Relaxed point defects in MgTi3O6 (R3)

Each is one defect in a periodic cell, named by the atoms that it adds and removes. Nearby atoms may have rearranged, and its site needn't be the most stable one. Unless it was free, the lattice is the bulk crystal's, which may come from another functional.

One Ti vacancy (Mg8O48Ti23, net moment 12 μB), relaxed in r2SCAN:
79
Lattice="5.0862 8.8096 0 0 -17.6192 0 0 -29.3654 -9.1844" pbc="T T T"
Mg 2.399 -39.729 -8.894
Mg 0 -35.238 -8.906
Mg 5.084 -35.071 -8.894
Mg 2.69 -30.915 -8.894
O 0.991 -36.769 -8.032
O 3.245 -35.35 -8.04
O 0.83 -33.615 -8.032
O 0.754 -30.931 -8.047
O 3.367 -29.183 -8.04
O 0.979 -27.93 -8.047
O 3.265 -26.522 -8.032
O 3.561 -23.563 -8.04
O 3.354 -20.426 -8.047
O 0.7 -39.666 -7.878
O 3.485 -32.419 -7.878
O 0.902 -24.821 -7.878
Ti 0 -29.365 -7.187
Ti 2.505 -33.798 -7.116
Ti 5.081 -29.319 -7.116
Ti 2.586 -24.979 -7.116
Ti 0 -23.492 -6.841
Ti 0.002 -32.276 -6.65
Ti 2.52 -27.908 -6.65
Ti 2.564 -19.102 -6.65
O 1.567 -29.404 -5.778
O 1.77 -23.567 -5.763
O 4.269 -21.894 -5.778
O 4.336 -19.179 -5.778
O 4.137 -16.179 -5.763
O 4.265 -13.112 -5.763
O 1.758 -32.408 -5.729
O 4.311 -27.989 -5.739
O 1.756 -26.322 -5.729
O 4.123 -24.977 -5.739
O 1.573 -20.557 -5.729
O 1.739 -17.511 -5.739
Ti 2.527 -22.036 -4.878
Ti 5.084 -17.599 -4.878
Ti 2.562 -13.222 -4.878
Ti 0 -17.619 -4.826
Mg 0 -29.365 -4.294
Mg 2.531 -24.961 -4.265
Mg 0.006 -20.566 -4.265
Mg 2.549 -16.14 -4.265
O 3.239 -20.661 -3.466
O 3.559 -17.693 -3.475
O 1.015 -13.293 -3.466
O 3.243 -11.855 -3.475
O 0.832 -10.094 -3.466
O 3.371 -5.691 -3.475
O 0.687 -25.059 -3.441
O 1.014 -22.114 -3.441
O 0.842 -18.919 -3.429
O 0.705 -16.24 -3.429
O 3.386 -14.494 -3.441
O 3.54 -8.889 -3.429
Ti 0 -23.492 -2.569
Ti 2.573 -19.094 -2.566
Ti 2.523 -10.3 -2.566
Ti 5.077 -5.844 -2.566
Ti 0 -17.619 -2.037
Ti 2.503 -13.186 -2.013
Ti 2.588 -4.384 -2.013
Ti 5.082 -0.05 -2.013
O 1.928 -11.633 -1.264
O 4.22 -4.663 -1.264
O 4.024 -1.323 -1.264
O 1.729 -17.669 -1.191
O 1.561 -14.687 -1.16
O 4.321 -13.308 -1.185
O 4.178 -10.282 -1.191
O 1.767 -8.924 -1.16
O 4.265 -7.287 -1.191
O 1.573 -5.897 -1.185
O 1.759 -2.818 -1.16
O 4.279 1.586 -1.185
Ti 2.556 -7.352 -0.242
Ti 0.003 -2.92 -0.242
Ti 2.528 1.462 -0.242
